Relaxed structures from a DFT study of the asymmetric 55.9° tilt grain boundary about [110], (-1 1 11)/(-7 7 5) in CsCl-type NiAl

They can include metastable forms and reference structures, such as a clean host or a free molecule. Learned potentials proposed many of the starting structures, and made any amorphous part.

A form of the boundary (187 Al and 187 Ni atoms), relaxed in r2SCAN:
374
Lattice="4.05 0 -0.0007 2.025 22.4582 0.0017 0.016 8.2371 48.9124" pbc="T T T"
Al 3.038 11.229 0
Ni 3.038 21.45 0.126
Al 1.012 9.223 0.255
Ni 5.062 19.434 0.379
Al 3.037 7.219 0.512
Ni 3.038 17.428 0.652
Al 1.012 5.217 0.768
Ni 5.062 15.421 0.909
Al 3.037 3.205 1.025
Ni 3.038 13.414 1.169
Al 1.012 1.187 1.283
Ni 1.013 11.407 1.417
Al 5.062 21.626 1.543
Ni 3.037 9.405 1.668
Al 3.038 19.618 1.808
Ni 1.012 7.408 1.934
Al 5.063 17.613 2.07
Ni 3.037 5.399 2.186
Al 3.038 15.604 2.325
Ni 1.013 3.388 2.44
Al 5.062 13.592 2.584
Ni 3.037 1.367 2.69
Al 3.038 11.585 2.846
Ni 3.037 21.812 2.954
Al 1.012 9.591 3.106
Ni 5.063 19.805 3.23
Al 3.037 7.59 3.358
Ni 3.037 17.79 3.498
Al 1.012 5.584 3.602
Ni 5.062 15.773 3.74
Al 3.037 3.567 3.851
Ni 3.037 13.77 3.993
Al 1.012 1.553 4.105
Ni 1.013 11.779 4.267
Al 5.062 21.998 4.37
Ni 3.038 9.782 4.537
Al 3.038 19.984 4.641
Ni 1.012 7.772 4.788
Al 5.062 17.968 4.901
Ni 3.037 5.751 5.021
Al 3.037 15.951 5.163
Ni 1.012 3.743 5.253
Al 5.062 13.955 5.437
Ni 3.037 1.741 5.513
Al 3.037 11.968 5.709
Ni 3.037 22.199 5.782
Al 1.013 9.972 5.956
Ni 5.063 20.18 6.068
Al 3.037 7.944 6.19
Ni 3.038 18.121 6.314
Al 1.012 5.921 6.436
Ni 5.062 16.117 6.586
Al 3.037 3.919 6.694
Al 1.012 1.941 6.944
Ni 3.037 14.159 6.867
Ni 1.012 12.187 7.162
Al 5.062 22.397 7.186
Ni 3.038 10.149 7.391
Al 3.038 20.339 7.436
Ni 1.012 8.099 7.593
Al 5.063 18.308 7.701
Ni 3.037 6.085 7.856
Al 3.037 16.307 8.046
Ni 1.012 4.11 8.125
Ni 3.037 2.131 8.407
Al 5.062 14.372 8.352
Al 3.037 12.379 8.568
Ni 3.038 22.585 8.588
Al 1.013 10.303 8.764
Ni 5.062 20.56 8.808
Al 3.037 8.26 8.989
Ni 3.037 18.442 9.085
Al 1.012 6.267 9.299
Al 3.037 4.31 9.576
Ni 5.062 16.541 9.555
Al 1.013 2.297 9.823
Ni 3.038 14.708 9.892
Ni 1.012 12.503 9.959
Al 5.062 22.741 10.008
Ni 3.038 10.447 10.153
Al 3.037 20.7 10.189
Ni 1.012 8.399 10.367
Al 5.062 18.775 10.39
Ni 3.037 6.479 10.777
Ni 1.012 4.597 11.067
Ni 3.038 2.476 11.209
Al 5.062 14.65 11.212
Al 3.037 12.639 11.355
Al 3.037 16.947 11.363
Ni 5.063 20.866 11.526
Ni 3.037 22.778 11.453
Al 1.013 10.595 11.552
Al 3.038 8.627 11.732
Al 3.037 4.689 12.391
Al 1.013 2.564 12.604
Al 1.013 6.759 12.604
Ni 5.061 18.323 12.602
Ni 1.013 12.708 12.69
Ni 3.037 14.77 12.742
Al 3.036 19.707 12.839
Al 5.062 23.092 12.779
Ni 3.038 10.653 12.87
Al 5.063 16.095 13.502
Ni 3.038 2.926 13.908
Ni 3.037 7.866 13.905
Ni 5.061 20.809 13.892
Ni 1.013 4.6 13.973
Ni 3.038 17.398 14.004
Al 3.038 12.687 14.111
Al 1.013 9.317 14.182
Al 3.037 22.122 14.307
Ni 5.062 14.009 14.763
Al 3.038 5.585 14.934
Al 5.064 18.62 14.905
Ni 3.037 10.386 15.249
Ni 5.062 23.259 15.158
Al 3.038 15.225 15.291
Ni 1.014 6.976 15.35
Ni 3.039 19.907 15.446
Al 3.038 24.736 15.4
Al 1.013 11.714 15.728
Ni 5.063 16.433 15.971
Al 5.064 21.153 16.226
Ni 3.037 3.438 16.275
Al 3.039 8.174 16.253
Ni 3.038 12.986 16.486
Al 3.038 17.712 16.61
Al 1.013 4.773 16.674
Ni 1.014 9.476 16.809
Ni 3.039 22.523 16.785
Al 5.064 14.265 17.143
Ni 5.064 18.965 17.293
Ni 3.039 5.988 17.397
Al 5.064 23.767 17.461
Al 3.039 10.768 17.59
Ni 3.039 15.532 17.798
Al 3.039 20.281 17.935
Al 1.014 7.284 17.992
Ni 3.039 25.067 17.972
Ni 1.015 12.06 18.238
Al 5.064 16.808 18.434
Al 3.039 3.856 18.64
Ni 5.065 21.586 18.602
Ni 3.04 8.555 18.671
Al 3.04 13.332 18.915
Ni 3.04 18.092 19.091
Ni 1.015 5.122 19.229
Al 3.04 22.861 19.227
Al 1.015 9.836 19.332
Ni 5.065 14.622 19.584
Al 5.065 19.379 19.739
Al 3.04 6.391 19.86
Ni 5.065 24.138 19.862
Ni 3.04 11.124 20.021
Al 3.04 15.903 20.228
Ni 3.04 20.664 20.391
Ni 1.015 7.651 20.503
Al 3.04 25.405 20.452
Al 1.015 12.405 20.689
Ni 5.065 17.179 20.885
Al 5.065 21.943 21.04
Ni 3.04 4.21 21.078
Al 3.04 8.929 21.151
Ni 3.04 13.698 21.343
Al 3.04 18.47 21.533
Al 1.015 5.482 21.696
Ni 3.04 23.226 21.672
Ni 1.015 10.208 21.808
Al 5.066 14.978 22.021
Ni 5.065 19.747 22.194
Ni 3.04 6.745 22.331
Al 5.065 24.493 22.302
Al 3.041 11.493 22.475
Ni 3.041 16.269 22.664
Al 3.041 21.035 22.837
Ni 3.04 25.768 22.907
Al 1.016 8.024 22.966
Ni 1.016 12.774 23.136
Al 5.066 17.551 23.331
Al 3.041 4.571 23.543
Ni 5.066 22.313 23.493
Ni 3.041 9.296 23.617
Al 3.041 14.062 23.798
Ni 3.041 18.844 23.98
Ni 1.016 5.844 24.149
Al 3.041 23.589 24.121
Al 1.016 10.579 24.268
Ni 5.066 15.35 24.455
Al 5.067 20.121 24.644
Al 3.042 7.111 24.791
Ni 5.067 24.856 24.762
Ni 3.041 11.855 24.932
Al 3.042 16.637 25.114
Ni 3.042 21.404 25.295
Ni 1.017 8.387 25.419
Al 3.042 26.129 25.369
Al 1.016 13.148 25.58
Ni 5.067 17.926 25.775
Al 5.067 22.676 25.946
Ni 3.042 4.932 26.004
Al 3.042 9.665 26.075
Ni 3.041 14.431 26.248
Al 3.042 19.207 26.436
Al 1.017 6.206 26.609
Ni 3.042 23.955 26.581
Ni 1.017 10.953 26.718
Al 5.067 15.721 26.89
Ni 5.068 20.492 27.103
Ni 3.042 7.474 27.239
Al 5.067 25.218 27.216
Al 3.042 12.23 27.378
Ni 3.042 17.002 27.569
Al 3.043 21.77 27.761
Ni 3.042 26.49 27.833
Al 1.018 8.757 27.872
Ni 1.018 13.521 28.026
Al 5.067 18.294 28.223
Ni 5.068 23.048 28.408
Al 3.042 5.295 28.46
Ni 3.043 10.035 28.521
Al 3.042 14.797 28.683
Ni 3.042 19.576 28.89
Ni 1.018 6.562 29.05
Al 3.043 24.309 29.052
Al 1.018 11.32 29.173
Ni 1.017 16.077 29.327
Al 5.068 20.864 29.579
Al 3.043 7.839 29.685
Ni 5.068 25.578 29.683
Ni 3.043 12.608 29.821
Al 3.043 17.368 29.996
Ni 3.043 22.145 30.241
Ni 1.018 9.114 30.309
Al 3.043 26.844 30.271
Al 1.018 13.892 30.478
Ni 5.068 18.64 30.674
Ni 3.043 5.632 30.94
Al 5.068 23.415 30.92
Al 3.044 10.419 30.976
Ni 3.043 15.167 31.114
Al 3.043 19.932 31.322
Al 1.018 6.932 31.45
Ni 3.044 24.712 31.515
Ni 1.019 11.734 31.619
Al 1.019 16.435 31.769
Ni 3.044 8.177 32.127
Ni 5.069 21.223 32.103
Al 5.069 25.927 32.238
Al 3.044 12.987 32.302
Ni 3.045 17.714 32.425
Ni 3.045 27.262 32.637
Al 1.019 9.546 32.685
Al 3.044 22.526 32.659
Ni 1.02 14.267 32.941
Al 5.07 18.986 33.184
Al 3.045 5.964 33.512
Ni 3.044 10.792 33.466
Al 3.045 15.474 33.621
Ni 5.069 23.723 33.561
Ni 3.045 20.313 33.663
Ni 1.021 7.44 33.754
Al 1.019 12.08 34.006
Al 3.044 25.115 33.978
Ni 1.02 16.691 34.149
Al 3.046 8.578 34.605
Al 5.07 21.383 34.73
Al 3.045 18.013 34.801
Ni 3.045 13.302 34.908
Ni 5.07 26.099 34.939
Ni 1.021 9.89 35.02
Ni 3.046 22.834 35.007
Ni 3.045 27.774 35.004
Al 1.02 14.605 35.41
Ni 3.045 20.046 36.042
Al 1.02 7.608 36.132
Al 3.046 10.993 36.073
Ni 3.046 15.93 36.17
Ni 5.07 17.992 36.222
Ni 1.022 12.377 36.309
Al 5.07 23.941 36.308
Al 5.07 28.136 36.307
Al 3.045 26.01 36.521
Al 3.045 22.073 37.179
Ni 1.02 9.834 37.386
Al 5.07 20.105 37.36
Ni 3.045 7.922 37.459
Al 3.045 13.753 37.549
Al 3.045 18.06 37.557
Al 1.02 16.05 37.7
Ni 3.045 28.223 37.703
Ni 5.07 26.103 37.845
Ni 3.045 24.221 38.135
Al 1.02 11.924 38.522
Ni 5.07 22.301 38.545
Al 3.045 10 38.723
Ni 3.045 20.253 38.759
Al 1.02 7.959 38.904
Ni 3.045 15.992 39.02
Ni 5.071 18.196 38.952
Al 5.07 28.403 39.089
Al 3.045 26.39 39.335
Ni 1.02 14.158 39.356
Al 5.071 24.432 39.612
Ni 3.045 12.257 39.827
Al 3.045 22.44 39.923
Ni 1.021 10.14 40.104
Al 5.07 20.397 40.148
Ni 3.045 8.115 40.324
Al 3.045 18.32 40.343
Ni 3.045 28.569 40.505
Al 1.021 16.328 40.56
Ni 5.07 26.59 40.786
Al 3.046 14.392 40.866
Ni 3.046 24.615 41.056
Al 1.02 12.392 41.211
Ni 5.07 22.601 41.318
Al 3.045 10.361 41.476
Ni 3.045 20.551 41.52
Al 1.02 8.302 41.726
Ni 5.07 18.512 41.75
Ni 3.046 16.541 42.045
Al 5.071 28.758 41.968
Al 3.045 26.78 42.218
Ni 1.02 14.583 42.326
Al 5.071 24.779 42.476
Ni 3.045 12.579 42.597
Al 3.045 22.756 42.722
Ni 1.02 10.519 42.844
Al 5.07 20.727 42.956
Ni 3.046 8.501 43.13
Al 3.045 18.731 43.203
Ni 3.046 28.959 43.399
Al 1.02 16.745 43.475
Al 3.045 14.749 43.748
Ni 5.07 26.956 43.659
Ni 3.045 24.948 43.891
Al 1.02 12.731 44.01
Ni 5.07 22.928 44.123
Al 3.045 10.716 44.271
Ni 3.045 20.918 44.374
Al 1.02 8.702 44.542
Ni 5.07 18.921 44.645
Al 5.07 29.147 44.807
Ni 3.046 16.93 44.918
Al 3.045 27.133 45.061
Ni 1.02 14.926 45.172
Al 5.07 25.116 45.31
Ni 3.045 12.91 45.413
Al 3.045 23.11 45.554
Ni 1.02 10.895 45.682
Al 5.07 21.109 45.806
Ni 3.045 8.887 45.958
Al 3.045 19.115 46.066
Ni 3.045 29.333 46.222
Al 1.02 17.107 46.328
Ni 5.07 27.312 46.472
Al 3.045 15.096 46.586
Ni 3.045 25.3 46.726
Al 1.02 13.087 46.841
Ni 5.07 23.292 46.978
Al 3.045 11.082 47.103
Ni 3.046 21.295 47.243
Al 1.02 9.073 47.369
Ni 5.07 19.293 47.494
Al 5.07 29.512 47.629
Ni 3.045 17.286 47.743
Al 3.045 27.494 47.887
Ni 1.02 15.279 48.003
Al 5.07 25.482 48.144
Ni 3.045 13.271 48.26
Al 3.045 23.481 48.399
Ni 1.02 11.266 48.532
Al 5.07 21.476 48.657
Ni 3.045 9.25 48.786

A form of the boundary (192 Al and 192 Ni atoms), relaxed in r2SCAN:
384
Lattice="4.05 0 -0.0011 2.025 22.4582 -0.0066 -2.0113 -1.0988 50.2198" pbc="T T T"
Ni 3.038 11.229 0
Al 3.038 21.458 0.128
Ni 1.012 9.22 0.258
Al 5.063 19.451 0.384
Ni 3.037 7.205 0.513
Al 3.037 17.445 0.641
Ni 1.013 5.197 0.775
Al 5.063 15.432 0.9
Ni 3.037 3.183 1.032
Al 3.037 13.423 1.16
Ni 1.012 1.184 1.294
Al 1.012 11.415 1.417
Ni 5.063 21.637 1.552
Al 3.037 9.402 1.673
Ni 3.037 19.63 1.807
Al 1.012 7.392 1.929
Ni 5.063 17.621 2.056
Al 3.037 5.373 2.192
Ni 3.037 15.617 2.314
Al 1.012 3.367 2.459
Ni 5.062 13.611 2.576
Al 3.037 1.362 2.72
Ni 3.037 11.599 2.83
Al 3.037 21.816 2.972
Ni 1.012 9.59 3.091
Al 5.062 19.808 3.225
Ni 3.037 7.569 3.339
Al 3.038 17.802 3.484
Ni 1.012 5.563 3.601
Al 5.062 15.803 3.742
Ni 3.038 3.551 3.885
Al 3.037 13.793 3.998
Ni 1.013 1.538 4.153
Al 1.012 11.788 4.251
Ni 5.062 21.983 4.391
Al 3.037 9.771 4.499
Ni 3.037 19.979 4.639
Al 1.012 7.758 4.754
Ni 5.063 17.994 4.904
Al 3.037 5.746 5.021
Ni 3.037 15.995 5.163
Al 1.013 3.733 5.293
Ni 5.062 13.991 5.42
Al 3.038 1.713 5.557
Ni 3.037 11.964 5.682
Al 3.038 22.151 5.818
Ni 1.011 9.942 5.91
Al 5.063 20.162 6.089
Ni 3.036 7.939 6.171
Ni 1.012 5.954 6.436
Al 3.037 18.181 6.353
Al 5.062 16.196 6.591
Ni 3.038 3.934 6.715
Al 3.037 14.165 6.821
Ni 1.013 1.86 6.974
Al 1.011 12.135 7.068
Ni 3.038 -0.146 7.247
Al 3.036 10.119 7.326
Ni 3.038 20.355 7.527
Al 1.011 8.135 7.608
Al 3.037 6.159 7.848
Ni 5.062 18.402 7.823
Ni 3.037 16.373 8.028
Al 1.013 4.094 8.078
Ni 1.012 14.335 8.218
Al 3.038 2.054 8.347
Ni 3.035 12.299 8.481
Al 1.013 0.032 8.702
Ni 1.011 10.279 8.711
Al 5.062 20.567 9.043
Ni 3.036 8.362 9.102
Al 3.037 18.589 9.246
Ni 1.012 6.377 9.279
Ni 3.038 4.317 9.43
Al 5.062 16.519 9.415
Al 3.037 14.499 9.604
Ni 1.012 2.158 9.735
Al 1.01 12.454 9.892
Ni 3.038 0.283 10.198
Al 3.036 10.533 10.161
Ni 3.038 20.945 10.605
Al 3.037 6.521 10.654
Al 1.012 8.49 10.671
Ni 5.062 18.685 10.65
Al 1.013 4.411 10.795
Ni 3.038 16.644 10.831
Al 3.038 2.529 11.018
Ni 1.012 14.606 11.003
Ni 3.033 12.684 11.171
Al 5.063 20.832 11.948
Al 1.013 0.789 12.005
Ni 3.037 9.087 11.998
Al 3.037 18.871 12.041
Ni 3.037 4.646 12.122
Ni 1.012 6.352 12.137
Al 5.063 16.739 12.212
Al 1.014 10.714 12.414
Al 3.038 14.758 12.394
Ni 3.034 2.3 13.261
Al 3.037 6.998 13.255
Ni 3.039 11.869 13.371
Ni 5.062 18.78 13.43
Ni 3.037 21.133 13.4
Al 1.011 3.721 13.487
Ni 1.012 8.458 13.615
Ni 3.037 16.903 13.551
Al 1.013 13.262 13.657
Al 3.037 0.092 14.079
Al 3.038 9.668 14.364
Ni 3.036 4.842 14.491
Ni 1.012 1.409 14.656
Ni 3.037 14.455 14.691
Al 3.037 19.065 14.753
Al 1.011 6.205 14.877
Ni 1.013 10.985 14.926
Al 1.012 15.877 14.933
Ni 5.062 20.468 15.29
Al 3.038 2.689 15.535
Ni 3.036 7.479 15.605
Al 3.038 12.252 15.694
Al 3.037 21.689 15.893
Ni 3.036 16.911 15.978
Ni 1.013 4.013 16.077
Al 1.011 8.786 16.142
Ni 1.013 13.583 16.238
Al 5.062 18.247 16.419
Ni 3.037 0.477 16.53
Al 3.038 5.305 16.794
Ni 3.036 10.054 16.812
Al 3.038 14.767 17.045
Ni 3.036 19.502 17.125
Al 1.012 1.782 17.21
Ni 1.013 6.612 17.38
Al 1.012 11.34 17.441
Ni 1.013 16.071 17.582
Al 5.062 20.792 17.737
Ni 3.038 3.087 17.897
Al 3.038 7.874 18.017
Ni 3.037 12.583 18.134
Al 3.038 17.337 18.315
Ni 1.012 -0.396 18.387
Al 1.013 4.378 18.531
Ni 1.012 9.141 18.642
Al 1.012 13.865 18.769
Ni 1.013 18.62 18.921
Al 3.037 0.89 19.02
Ni 3.038 5.674 19.199
Al 3.037 10.404 19.281
Ni 3.038 15.143 19.442
Al 3.038 19.889 19.564
Ni 1.012 2.178 19.68
Al 1.013 6.945 19.821
Ni 1.012 11.665 19.93
Al 1.013 16.417 20.072
Ni 5.063 21.168 20.207
Al 3.038 3.46 20.336
Ni 3.038 8.212 20.466
Al 3.037 12.95 20.584
Ni 3.038 17.696 20.738
Al 1.012 -0.009 20.836
Ni 1.012 4.746 20.981
Al 1.013 9.49 21.101
Ni 1.012 14.225 21.239
Al 1.013 18.976 21.372
Ni 3.037 1.261 21.49
Al 3.038 6.021 21.639
Ni 3.038 10.76 21.742
Al 3.037 15.506 21.887
Ni 3.038 20.26 22.003
Al 1.012 2.548 22.132
Ni 1.013 7.304 22.269
Al 1.013 12.04 22.388
Ni 1.012 16.789 22.533
Al 5.063 21.534 22.659
Ni 3.037 3.823 22.786
Al 3.038 8.577 22.921
Ni 3.038 13.318 23.042
Al 3.037 18.071 23.182
Ni 1.013 0.358 23.287
Al 1.012 5.109 23.432
Ni 1.013 9.858 23.553
Al 1.013 14.596 23.687
Ni 1.013 19.349 23.823
Al 3.038 1.632 23.945
Ni 3.037 6.388 24.085
Al 3.038 11.127 24.205
Ni 3.037 15.876 24.334
Al 3.038 20.626 24.468
Ni 1.013 2.915 24.584
Al 1.012 7.666 24.724
Ni 1.013 12.406 24.839
Al 1.013 17.155 24.983
Ni 5.063 21.902 25.102
Al 3.038 4.191 25.236
Ni 3.037 8.94 25.38
Al 3.038 13.68 25.495
Ni 3.037 18.43 25.635
Al 1.013 0.72 25.751
Ni 1.013 5.47 25.885
Al 1.013 10.219 26.014
Ni 1.013 14.958 26.134
Al 1.012 19.714 26.274
Ni 3.038 1.997 26.396
Al 3.038 6.75 26.532
Ni 3.038 11.488 26.666
Al 3.038 16.237 26.786
Ni 3.037 20.988 26.932
Al 1.013 3.275 27.037
Ni 1.013 8.028 27.177
Al 1.013 12.769 27.297
Ni 1.013 17.523 27.433
Al -1.012 -0.189 27.56
Ni 3.038 4.557 27.686
Al 3.038 9.306 27.831
Ni 3.038 14.041 27.95
Al 3.038 18.797 28.087
Ni 1.013 1.086 28.216
Al 1.013 5.84 28.332
Ni 1.013 10.586 28.477
Al 1.013 15.325 28.58
Ni 1.013 20.085 28.729
Al 3.038 2.37 28.847
Ni 3.039 7.121 28.98
Al 3.037 11.856 29.118
Ni 3.038 16.599 29.238
Al 3.038 21.355 29.383
Ni 1.013 3.65 29.481
Al 1.013 8.395 29.635
Ni 1.012 13.134 29.753
Al 1.013 17.886 29.883
Ni -1.012 0.178 30.012
Al 3.038 4.928 30.147
Ni 3.038 9.68 30.289
Al 3.037 14.401 30.398
Ni 3.038 19.168 30.539
Al 1.013 1.456 30.655
Ni 1.013 6.203 30.777
Al 1.013 10.942 30.938
Ni 1.012 15.672 31.02
Al 1.013 20.456 31.199
Ni 3.038 2.726 31.298
Al 3.038 7.481 31.45
Ni 3.038 12.205 31.577
Al 3.038 16.967 31.688
Ni 3.038 21.742 31.832
Al 1.013 4.009 31.904
Ni 1.013 8.763 32.085
Al 1.013 13.472 32.202
Ni 1.013 18.259 32.322
Al -1.011 0.554 32.482
Ni 3.038 5.275 32.637
Al 3.039 10.006 32.778
Ni 3.038 14.733 32.839
Al 3.038 19.563 33.009
Ni 1.014 1.844 33.094
Al 1.013 6.579 33.174
Ni 1.014 11.292 33.407
Al 1.013 16.041 33.425
Ni 1.013 20.869 33.689
Al 3.039 3.098 33.799
Ni 3.038 7.763 33.981
Al 3.039 12.56 34.077
Ni 3.038 17.333 34.142
Ni 1.014 4.435 34.241
Al 1.014 -0.343 34.326
Al 1.013 9.094 34.525
Ni 1.015 13.867 34.614
Al 1.013 18.657 34.684
Ni -1.011 0.878 34.929
Al 3.039 5.469 35.286
Ni 3.037 10.361 35.293
Al 3.039 15.141 35.342
Al 1.013 2.281 35.466
Ni 1.013 6.891 35.528
Ni 3.039 19.937 35.563
Ni 1.015 16.503 35.728
Al 1.013 11.678 35.855
Al 1.013 21.253 36.14
Al 3.037 8.084 36.562
Ni 3.038 12.888 36.604
Ni 1.013 4.443 36.668
Al 3.04 17.625 36.732
Ni 1.014 0.213 36.819
Ni -1.012 2.566 36.789
Ni 1.012 9.477 36.848
Al 1.013 14.347 36.964
Ni 1.016 19.046 36.958
Al 1.013 6.587 37.825
Al 3.037 10.631 37.805
Al -1.012 4.607 38.007
Ni 3.038 14.994 38.082
Ni 1.013 16.699 38.097
Al 1.014 2.475 38.178
Ni 1.013 12.258 38.221
Al 3.038 20.557 38.214
Al -1.012 0.513 38.271
Ni 1.017 8.662 39.048
Ni 3.039 6.74 39.216
Al 1.013 18.817 39.201
Ni 1.013 4.702 39.388
Al 3.038 16.935 39.424
Al 3.039 12.856 39.548
Ni 1.013 0.401 39.614
Ni -1.011 2.661 39.569
Al 1.014 14.825 39.565
Ni 1.012 21.062 40.021
Al 1.015 10.812 40.058
Al 3.041 8.891 40.327
Ni 3.038 19.188 40.484
Al 1.014 6.846 40.615
Al -1.012 4.827 40.804
Ni 1.013 17.028 40.789
Ni 3.038 14.969 40.94
Al 1.013 2.757 40.973
Ni 1.014 12.984 41.117
Al -1.012 0.779 41.176
Ni 3.04 11.067 41.508
Al 3.038 21.314 41.517
Ni 1.015 9.046 41.738
Al 1.013 19.292 41.872
Ni 3.039 7.011 42.001
Al 3.038 17.251 42.141
Ni 1.014 4.972 42.191
Ni -1.012 2.944 42.396
Al 1.014 15.187 42.371
Al 3.039 13.21 42.611
Ni 1.013 0.991 42.692
Al 1.014 11.227 42.893
Ni 1.013 21.491 42.972
Al 3.039 9.21 43.15
Ni 3.038 19.486 43.245
Al 1.014 7.181 43.398
Ni 1.013 17.412 43.504
Al -1.012 5.15 43.628
Ni 3.039 15.391 43.783
Al 1.013 3.165 43.866
Ni 1.014 13.406 44.048
Al -1.012 1.184 44.13
Ni 3.039 11.404 44.309
Al 1.013 -0.806 44.401
Ni 1.014 9.381 44.537
Al 1.013 19.632 44.662
Ni -1.011 7.355 44.799
Al 3.038 17.613 44.926
Ni 1.013 5.351 45.056
Al 1.014 15.599 45.198
Ni -1.012 3.351 45.315
Al 3.039 13.588 45.465
Ni 1.013 1.367 45.58
Al 1.014 11.575 45.72
Ni -1.012 -0.637 45.828
Al 3.039 9.557 45.968
Ni 3.038 19.808 46.066
Al 1.014 7.552 46.221
Ni 1.013 17.795 46.334
Al -1.012 5.542 46.477
Ni 3.039 15.783 46.618
Al 1.013 3.544 46.735
Ni 1.014 13.777 46.88
Al -1.012 1.538 46.994
Ni 3.039 11.756 47.128
Al 1.013 -0.47 47.247
Ni 1.014 9.746 47.389
Al 1.013 19.984 47.499
Ni -1.012 7.735 47.643
Al 3.038 17.979 47.76
Ni 1.013 5.728 47.905
Al 1.013 15.973 48.027
Ni -1.012 3.725 48.163
Al 3.039 13.953 48.29
Ni 1.013 1.715 48.412
Al 1.013 11.944 48.546
Ni -1.012 -0.291 48.667
Al 3.038 9.93 48.802
Ni 3.038 20.162 48.925
Al 1.013 7.922 49.059
Ni 1.013 18.163 49.187
Al -1.012 5.914 49.319
Ni 3.038 16.149 49.444
Al 1.013 3.901 49.578
Ni 1.013 14.14 49.706
Al -1.012 1.895 49.835
Ni 3.038 12.126 49.961
Al 1.013 -0.112 50.091
